Relaxed surfaces of GaSbO4 (Cmmm)

Miller indices refer to the conventional cell with roughly a = 6.6 Å, b = 6.4 Å, c = 3.1 Å. A slab's termination, or an adsorbate's site, needn't be the most stable one. Unless it was free, the lattice is the bulk crystal's, which may come from another functional.

A (100) slab (5 Ga, 20 O and 5 Sb atoms), relaxed in r2SCAN:
30
Lattice="3.0628 0 0 0 6.3801 0 0 0 30.0857" pbc="T T F"
O 0 0 7.09
Sb 1.531 0 8.299
O 1.531 1.996 8.335
O 1.531 4.384 8.335
Ga 0 3.19 8.559
O 0 0 9.675
O 0 3.19 10.479
Ga 0 0 11.67
O 1.531 1.242 11.729
O 1.531 5.138 11.729
Sb 1.531 3.19 11.776
O 0 3.19 13.042
O 0 0 13.746
Sb 1.531 0 15.043
O 1.531 1.959 15.043
Ga 0 3.19 15.043
O 1.531 4.421 15.043
O 0 0 16.34
O 0 3.19 17.044
Sb 1.531 3.19 18.31
Ga 0 0 18.416
O 1.531 1.242 18.356
O 1.531 5.138 18.356
O 0 3.19 19.606
O 0 0 20.41
Ga 0 3.19 21.527
Sb 1.531 0 21.786
O 1.531 1.996 21.751
O 1.531 4.384 21.751
O 0 0 22.996
